Relaxed structures from a DFT study of the aqueous equilibrium [Ru(C2H3O2)(H2O)5]²⁺ ⇌ [Ru(C2H3O2)(OH)(H2O)4]⁺ + H⁺; ligand, in any protonation state: acetate

They can include metastable forms and fragments. Learned potentials proposed many of the starting structures.

A dissolved species (2 C, 13 H, 7 O and 1 Ru atoms, charge +2, doublet), relaxed in B3LYP-D4 in a continuum of water:
23
pbc="F F F"
Ru -0.407 -0.681 -0.048
O 1.006 0.704 -0.156
C 0.895 1.973 0.137
C 2.157 2.764 -0.07
O -0.153 2.498 0.543
H 2.404 2.763 -1.144
H 2.99 2.279 0.459
H 2.031 3.796 0.28
O -1.792 -2.216 -0.007
O -0.901 -0.309 -1.99
O -1.888 0.617 0.629
O 1.061 -2.027 -0.728
O 0.084 -1.028 1.897
H 1.922 -1.599 -0.88
H -1.461 -3.13 0.046
H -2.632 0.714 0.01
H 0.488 -1.887 2.12
H -1.8 0.021 -2.169
H 1.239 -2.764 -0.117
H -0.597 -0.837 2.567
H -1.397 1.5 0.644
H -0.711 -1.012 -2.639
H -2.536 -2.138 0.617

A dissolved species (2 C, 13 H, 7 O and 1 Ru atoms, charge +2, doublet), relaxed in B3LYP-D4 in a continuum of water:
23
pbc="F F F"
Ru 0.395 -0.683 -0.104
O -0.645 0.98 -0.397
C -1.125 1.784 0.514
C -1.887 2.956 -0.04
O -0.976 1.613 1.735
H -1.218 3.549 -0.684
H -2.28 3.582 0.77
H -2.71 2.59 -0.671
O -1.347 -1.732 0.033
O 2.125 0.384 -0.23
O 0.412 -0.86 -2.202
O 0.391 -0.541 1.973
O 1.457 -2.449 0.052
H 0.045 -1.697 -2.538
H 1.277 -0.429 2.36
H 1.958 -2.61 0.872
H 2.69 0.233 -1.009
H -1.54 -2.379 -0.669
H 2.702 0.408 0.555
H -0.11 0.324 2.121
H -1.539 -2.157 0.889
H 2.025 -2.711 -0.694
H -0.1 -0.156 -2.639

A dissolved species (2 C, 13 H, 7 O and 1 Ru atoms, charge +2, doublet), relaxed in B3LYP-D4 in a continuum of water:
23
pbc="F F F"
Ru -0.179 0.743 -0.212
O 0.566 -0.819 0.757
C 0.116 -2.046 0.747
C 0.925 -3.005 1.574
O -0.889 -2.407 0.113
H 0.975 -2.64 2.612
H 0.486 -4.009 1.548
H 1.956 -3.034 1.188
O 0.987 0.29 -1.82
O -1.785 -0.297 -1.033
O -0.855 2.453 -1.157
O -1.356 1.171 1.394
O 1.375 1.839 0.69
H 1.699 0.916 -2.049
H 0.533 0.043 -2.645
H -1.774 -0.319 -2.005
H -1.607 -1.239 -0.712
H -0.214 3.164 -1.333
H -1.396 2.342 -1.959
H -1.145 1.974 1.904
H -2.32 1.15 1.255
H 1.826 2.461 0.091
H 2.077 1.269 1.052

A dissolved species (2 C, 13 H, 7 O and 1 Ru atoms, charge +2, doublet), relaxed in B3LYP-D4 in a continuum of water:
23
pbc="F F F"
Ru -0.648 0.543 -0.079
O 0.702 -0.864 -0.43
C 1.362 -1.566 0.454
C 2.337 -2.543 -0.14
O 1.208 -1.451 1.68
H 3.047 -2.004 -0.785
H 1.791 -3.255 -0.778
H 2.876 -3.083 0.647
O 0.814 1.955 0.046
O -2.131 -0.85 -0.187
O -0.641 0.299 1.989
O -0.753 0.742 -2.172
O -2.073 2.03 0.143
H -2.083 2.518 0.986
H -0.044 0.258 -2.633
H 1.353 2.104 -0.752
H 0.099 -0.375 2.117
H -2.747 -0.793 -0.939
H -2.158 2.685 -0.572
H 1.425 1.891 0.803
H -0.384 1.103 2.472
H -0.695 1.66 -2.49
H -2.657 -1.003 0.619

A dissolved species (2 C, 11 H, 6 O and 1 Ru atoms, charge +2, doublet), relaxed in B3LYP-D4 in a continuum of water:
20
pbc="F F F"
Ru 0.607 -0.033 -0.118
O -1.011 0.148 1.125
C -1.788 0.431 0.143
C -3.239 0.678 0.3
O -1.186 0.452 -0.989
H -3.758 -0.295 0.25
H -3.441 1.128 1.281
H -3.607 1.316 -0.514
O 2.229 -0.482 1.127
O 2.001 -0.078 -1.682
O 0.207 -2.005 -0.402
O 1.021 1.944 0.116
H 1.914 2.183 0.425
H 0.919 -2.642 -0.209
H 2.808 -0.608 -1.555
H 2.959 -1.006 0.752
H 1.629 -0.352 -2.539
H -0.628 -2.374 -0.06
H 1.984 -0.916 1.964
H 0.38 2.51 0.584

A dissolved species (2 C, 13 H, 7 O and 1 Ru atoms, charge +2, doublet), relaxed in B3LYP-D4 in a continuum of water:
23
pbc="F F F"
Ru 0.279 -0.458 0.578
O -0.084 1.076 -0.625
C -0.772 1.063 -1.736
C -0.869 2.402 -2.414
O -1.305 0.046 -2.207
H -1.303 3.134 -1.716
H -1.481 2.335 -3.322
H 0.144 2.751 -2.668
O 2.006 -0.833 -0.437
O -0.757 -1.851 -0.573
O 0.745 -1.972 1.906
O -1.463 -0.089 1.567
O 1.332 0.924 1.764
H 1.146 1.849 1.525
H 0.151 -2.743 1.935
H 2.844 -0.672 0.033
H -0.192 -2.557 -0.931
H -1.402 0.235 2.484
H 2.08 -1.691 -0.893
H -2.14 -0.788 1.543
H 0.952 -1.728 2.825
H 1.151 0.856 2.718
H -1.06 -1.288 -1.354

A dissolved species (2 C, 13 H, 7 O and 1 Ru atoms, charge +2, doublet), relaxed in B3LYP-D4 in a continuum of water:
23
pbc="F F F"
Ru -0.269 0.563 -0.491
O -0.185 -0.942 0.798
C 0.798 -1.236 1.607
C 0.559 -2.46 2.447
O 1.847 -0.577 1.688
H 1.397 -2.63 3.134
H -0.378 -2.341 3.011
H 0.435 -3.331 1.784
O -1.082 1.744 0.956
O 1.597 1.341 0.008
O -0.489 2.099 -1.857
O 0.561 -0.626 -1.921
O -2.201 -0.142 -0.938
H -2.363 -1.038 -0.591
H 1.925 0.673 0.69
H -0.003 -0.887 -2.671
H -2.021 1.985 0.858
H -1.113 1.98 -2.594
H -0.591 2.549 1.203
H -2.404 -0.187 -1.889
H 2.231 1.33 -0.731
H 1.429 -0.366 -2.278
H 0.321 2.499 -2.221

A dissolved species with 12 outer waters (2 C, 37 H, 19 O and 1 Ru atoms, charge +2, doublet), relaxed in B3LYP-D4 in a continuum of water:
59
pbc="F F F"
Ru -0.683 0.171 0.024
O -1.921 1.786 0.037
C -2.003 2.681 0.975
C -2.852 3.877 0.642
O -1.423 2.58 2.073
H -2.387 4.42 -0.196
H -2.948 4.543 1.507
H -3.845 3.544 0.304
O -2.291 -1.077 0.257
O 0.878 1.421 -0.276
O -0.966 -0.008 -2.068
O -0.388 0.218 2.099
O 0.547 -1.454 0.039
H -1.412 -0.886 -2.226
H 0.565 0.046 2.301
H 1.324 -1.337 0.629
H 1.584 1.135 -0.954
H -2.294 -1.785 -0.439
H 1.381 1.748 0.523
H -0.638 1.155 2.339
H -2.363 -1.483 1.171
H 0.773 -1.984 -0.785
H -1.589 0.697 -2.412
O 2.382 2.23 1.772
H 3.16 2.727 1.476
H 1.862 2.846 2.354
O -2.247 -1.759 2.795
H -1.504 -1.123 2.863
H -1.868 -2.623 3.021
O 2.265 -0.493 2.014
H 2.5 0.463 2.034
H 2.66 -0.91 2.819
O 0.889 -2.866 -2.132
H 1.121 -2.211 -2.835
H 1.565 -3.56 -2.16
O -3.719 -3.712 -3.607
H -3.723 -4.681 -3.542
H -3.585 -3.531 -4.551
O 1.202 -0.656 -3.671
H 0.386 -0.294 -3.256
H 1.099 -0.542 -4.628
O 0.775 3.883 3.174
H -0.089 3.543 2.857
H 0.757 3.761 4.136
O 4.076 -0.961 -0.125
H 4.061 -1.903 -0.354
H 3.486 -0.882 0.658
O -1.9 -2.503 -1.972
H -1.02 -2.922 -2.068
H -2.523 -2.967 -2.584
O 2.775 0.715 -1.88
H 3.27 0.058 -1.333
H 2.358 0.204 -2.609
O 3.368 -1.67 4.221
H 2.706 -2.046 4.824
H 3.942 -2.419 3.994
O -2.673 1.946 -2.59
H -2.564 2.134 -1.631
H -2.3 2.715 -3.048

A dissolved species (2 C, 12 H, 7 O and 1 Ru atoms, charge +1, doublet), relaxed in B3LYP-D4 in a continuum of water:
22
pbc="F F F"
Ru 0.115 -0.088 0.862
O -0.268 -1.417 -2.077
C -0.468 -0.186 -2.054
C -0.842 0.571 -3.302
O -0.378 0.543 -0.986
H -1.826 1.042 -3.158
H -0.113 1.378 -3.474
H -0.873 -0.097 -4.172
O 2.154 0.224 0.311
O -0.034 1.952 1.404
O 0.813 -0.57 2.785
O -1.705 -0.459 1.353
O 0.336 -2.104 0.325
H 2.76 -0.522 0.456
H 2.59 1.01 0.681
H -0.359 2.502 0.67
H -0.644 2.121 2.143
H 0.706 -1.5 3.05
H 0.457 -0.035 3.515
H -2.182 0.357 1.581
H 0.101 -2.058 -0.656
H -0.34 -2.665 0.743

A dissolved species (2 C, 12 H, 7 O and 1 Ru atoms, charge +1, doublet), relaxed in B3LYP-D4 in a continuum of water:
22
pbc="F F F"
Ru 0.05 -0.1 0.874
O -0.29 -1.411 -2.082
C -0.519 -0.186 -2.047
C -0.892 0.578 -3.291
O -0.456 0.533 -0.97
H -1.852 1.092 -3.131
H -0.133 1.353 -3.48
H -0.963 -0.091 -4.157
O 2.086 0.217 0.311
O -0.2 1.919 1.458
O 0.762 -0.574 2.794
O -1.766 -0.48 1.374
O 0.276 -2.111 0.325
H 2.671 -0.557 0.364
H 2.558 0.948 0.744
H 0.594 2.325 1.848
H -0.438 2.492 0.707
H 0.657 -1.503 3.064
H 0.406 -0.035 3.521
H -2.203 0.321 1.709
H 0.059 -2.058 -0.661
H -0.409 -2.672 0.726

A dissolved species (2 C, 12 H, 7 O and 1 Ru atoms, charge +1, doublet), relaxed in B3LYP-D4 in a continuum of water:
22
pbc="F F F"
Ru -0.766 -0.399 0.358
O 1.04 0.066 -0.499
C 1.677 1.175 -0.385
C 2.995 1.266 -1.112
O 1.253 2.166 0.261
H 2.839 1.849 -2.035
H 3.378 0.274 -1.382
H 3.727 1.807 -0.496
O -1.074 1.526 0.992
O -0.532 -2.295 -0.468
O -1.746 0.169 -1.45
O -2.626 -0.971 1.235
O 0.07 -0.916 2.006
H -0.161 1.959 0.826
H -1.306 1.614 1.932
H -0.867 -3.036 0.067
H 0.382 -2.523 -0.715
H -1.163 0.304 -2.216
H -2.478 -0.393 -1.756
H -2.509 -1.381 2.11
H -3.135 -1.616 0.714
H 1.004 -0.644 2.013

A dissolved species (2 C, 12 H, 7 O and 1 Ru atoms, charge +1, doublet), relaxed in B3LYP-D4 in a continuum of water:
22
pbc="F F F"
Ru 0.848 -0.063 0.402
O -1.034 0.569 -0.122
C -1.613 0.382 -1.252
C -2.996 0.963 -1.402
O -1.105 -0.263 -2.204
H -3.085 1.462 -2.378
H -3.725 0.136 -1.385
H -3.232 1.665 -0.593
O 0.561 0.954 2.197
O 1.057 -1.187 -1.299
O 2.79 -0.617 1.095
O 1.662 1.477 -0.402
O 0.007 -1.803 1.301
H 1.011 1.976 -0.923
H 3.08 -1.499 0.805
H -0.361 1.029 2.499
H -0.955 -1.787 1.445
H 1.874 -1.02 -1.798
H 0.406 -2.111 2.133
H 1.08 0.63 2.954
H 3.479 -0.005 0.783
H 0.251 -0.888 -1.857

A dissolved species (2 C, 10 H, 6 O and 1 Ru atoms, charge +1, doublet), relaxed in B3LYP-D4 in a continuum of water:
19
pbc="F F F"
Ru -0.574 0.135 -0.169
O 0.95 -1.254 -0.393
C 1.806 -0.447 0.108
C 3.25 -0.778 0.236
O 1.321 0.682 0.468
H 3.39 -1.865 0.29
H 3.677 -0.281 1.117
H 3.769 -0.4 -0.661
O -0.163 0.829 -1.915
O -2.328 -0.834 -0.834
O -0.973 -0.657 1.76
O -1.844 1.761 0.294
H -2.608 1.891 -0.295
H -1.739 -0.291 2.234
H -0.962 1.187 -2.336
H -3.131 -0.295 -0.939
H -2.22 -1.313 -1.674
H -0.239 -0.689 2.396
H -1.382 2.617 0.313

A dissolved species (2 C, 10 H, 6 O and 1 Ru atoms, charge +1, doublet), relaxed in B3LYP-D4 in a continuum of water:
19
pbc="F F F"
Ru -0.093 0.49 -0.355
O 1.097 -0.688 0.869
C 0.071 -1.281 1.353
C 0.165 -2.313 2.418
O -1.045 -0.892 0.863
H 1.137 -2.822 2.374
H -0.661 -3.03 2.327
H 0.079 -1.806 3.394
O 1.218 1.707 -1.483
O 0.054 -0.982 -1.878
O -0.224 1.784 1.061
O -1.629 1.393 -1.486
H 0.435 -0.702 -2.727
H 0.89 2.599 -1.694
H -0.294 2.683 0.697
H -1.382 2.127 -2.075
H -2.373 1.72 -0.951
H 0.473 -1.829 -1.649
H 2.083 1.842 -1.058

A dissolved species (2 C, 12 H, 7 O and 1 Ru atoms, charge +1, doublet), relaxed in B3LYP-D4 in a continuum of water:
22
pbc="F F F"
Ru 0.461 0.505 0.649
O -0.062 -0.772 -0.819
C -1.158 -0.745 -1.509
C -1.275 -1.829 -2.549
O -2.061 0.102 -1.351
H -1.124 -2.812 -2.079
H -0.476 -1.696 -3.296
H -2.253 -1.793 -3.045
O 1.038 1.636 2.326
O 1.311 1.736 -0.557
O 2.191 -0.698 0.811
O -0.538 -0.773 2.037
O -1.287 1.659 0.54
H 1.991 1.811 2.415
H 0.593 2.496 2.421
H 2.158 1.386 -0.882
H 3.025 -0.206 0.711
H 2.215 -1.386 0.122
H -1.501 -0.658 2.102
H -0.384 -1.728 1.934
H -1.76 1.197 -0.223
H -1.105 2.567 0.241

A dissolved species (2 C, 10 H, 6 O and 1 Ru atoms, charge +1, doublet), relaxed in B3LYP-D4 in a continuum of water:
19
pbc="F F F"
Ru 0.001 0.326 -0.52
O -0.457 -1.525 0.295
C -0.386 -1.058 1.484
C -0.664 -1.881 2.689
O -0.08 0.183 1.546
H -0.107 -1.494 3.553
H -1.742 -1.814 2.909
H -0.414 -2.933 2.498
O 2.063 -0.181 -0.451
O 0.564 2.314 -0.964
O -1.875 0.749 -0.542
O 0.075 0.019 -2.609
H 2.432 -0.442 0.41
H 0.201 2.687 -1.787
H -0.661 -0.517 -2.953
H -2.079 1.354 -1.275
H 2.683 0.46 -0.839
H 0.328 2.948 -0.264
H 0.117 0.806 -3.18

A dissolved species (2 C, 12 H, 7 O and 1 Ru atoms, charge +1, doublet), relaxed in B3LYP-D4 in a continuum of water:
22
pbc="F F F"
Ru 0.429 0.474 0.595
O -0.101 -0.798 -0.873
C -1.199 -0.769 -1.561
C -1.32 -1.853 -2.6
O -2.098 0.081 -1.404
H -1.161 -2.836 -2.132
H -0.528 -1.717 -3.353
H -2.302 -1.821 -3.088
O 1.011 1.601 2.272
O 1.28 1.705 -0.611
O 2.157 -0.735 0.765
O -0.588 -0.825 1.951
O -1.312 1.637 0.483
H 1.969 1.725 2.391
H 0.612 2.486 2.336
H 2.161 1.39 -0.873
H 2.994 -0.247 0.672
H 2.183 -1.425 0.077
H -0.03 -1.381 2.519
H -1.243 -0.406 2.534
H -1.789 1.175 -0.277
H -1.123 2.541 0.179

A dissolved species (2 C, 12 H, 7 O and 1 Ru atoms, charge +1, doublet), relaxed in B3LYP-D4 in a continuum of water:
22
pbc="F F F"
Ru 0.426 0.536 0.545
O -0.031 -0.765 -0.924
C -1.138 -0.82 -1.596
C -1.191 -1.909 -2.635
O -2.1 -0.044 -1.421
H -0.988 -2.881 -2.159
H -0.397 -1.736 -3.378
H -2.167 -1.93 -3.133
O 0.95 1.688 2.223
O 1.172 1.828 -0.666
O 2.289 -0.464 0.639
O -0.478 -0.838 1.906
O -1.4 1.562 0.455
H 1.895 1.905 2.31
H 0.468 2.528 2.317
H 2.103 1.622 -0.852
H 2.335 -1.228 0.037
H 2.509 -0.815 1.52
H 0.111 -1.283 2.539
H -1.228 -0.498 2.421
H -1.855 1.066 -0.298
H -1.285 2.479 0.152

A dissolved species (2 C, 12 H, 7 O and 1 Ru atoms, charge +1, doublet), relaxed in B3LYP-D4 in a continuum of water:
22
pbc="F F F"
Ru 0.059 -0.1 0.875
O -0.3 -1.419 -2.076
C -0.52 -0.192 -2.044
C -0.899 0.569 -3.288
O -0.444 0.531 -0.971
H -1.868 1.067 -3.132
H -0.152 1.356 -3.473
H -0.957 -0.101 -4.155
O 2.095 0.226 0.323
O -0.189 1.921 1.456
O 0.767 -0.574 2.796
O -1.759 -0.48 1.371
O 0.284 -2.111 0.329
H 2.687 -0.542 0.395
H 2.554 0.969 0.749
H 0.63 2.353 1.756
H -0.516 2.472 0.723
H 0.651 -1.501 3.069
H 0.414 -0.03 3.521
H -2.202 0.322 1.693
H 0.06 -2.061 -0.655
H -0.396 -2.674 0.738

A dissolved species with 12 outer waters (2 C, 36 H, 19 O and 1 Ru atoms, charge +1, doublet), relaxed in B3LYP-D4 in a continuum of water:
58
pbc="F F F"
Ru 0.22 -0.531 -0.306
O 0.648 -1.37 -3.462
C 0.369 -0.167 -3.3
C 0.248 0.759 -4.483
O 0.171 0.382 -2.14
H -0.722 1.277 -4.453
H 1.033 1.529 -4.422
H 0.351 0.203 -5.422
O 2.282 -0.091 -0.286
O -0.202 1.33 0.603
O 0.415 -1.317 1.583
O -1.696 -0.982 -0.369
O 0.656 -2.428 -1.136
H 2.87 -0.755 0.185
H 2.459 0.797 0.112
H 0.608 1.904 0.632
H -0.944 1.846 0.18
H 0.189 -2.283 1.706
H -0.056 -0.79 2.286
H -2.21 -0.552 0.352
H 0.709 -2.198 -2.116
H -0.133 -3.017 -1.028
O -3.026 0.575 -2.147
H -3.957 0.31 -2.099
H -2.54 -0.086 -1.586
O 2.304 4.21 -1.341
H 1.418 3.911 -1.682
H 2.185 5.14 -1.095
O -2.225 2.634 -0.569
H -2.922 2.986 0.004
H -2.65 1.943 -1.142
O -0.148 -3.914 1.791
H -0.579 -4.234 2.598
H -0.817 -3.987 1.069
O 2.232 2.442 0.67
H 2.352 3.163 -0.007
H 2.605 2.77 1.501
O -1.684 -3.589 -0.421
H -2.346 -4.028 -0.975
H -1.901 -2.607 -0.402
O -3.275 -0.012 1.747
H -2.54 0.171 2.376
H -3.654 0.858 1.55
O -0.036 3.182 -2.214
H -0.809 3.308 -1.63
H 0.085 2.206 -2.201
O 2.326 -4.046 0.403
H 1.611 -4.177 1.06
H 1.865 -3.534 -0.296
O 3.836 -1.852 0.944
H 3.329 -2.701 0.86
H 3.865 -1.664 1.895
O -0.914 0.407 3.103
H -0.649 0.778 3.979
H -0.635 1.044 2.412
O -0.253 1.341 5.595
H 0.681 1.212 5.824
H -0.401 2.294 5.71
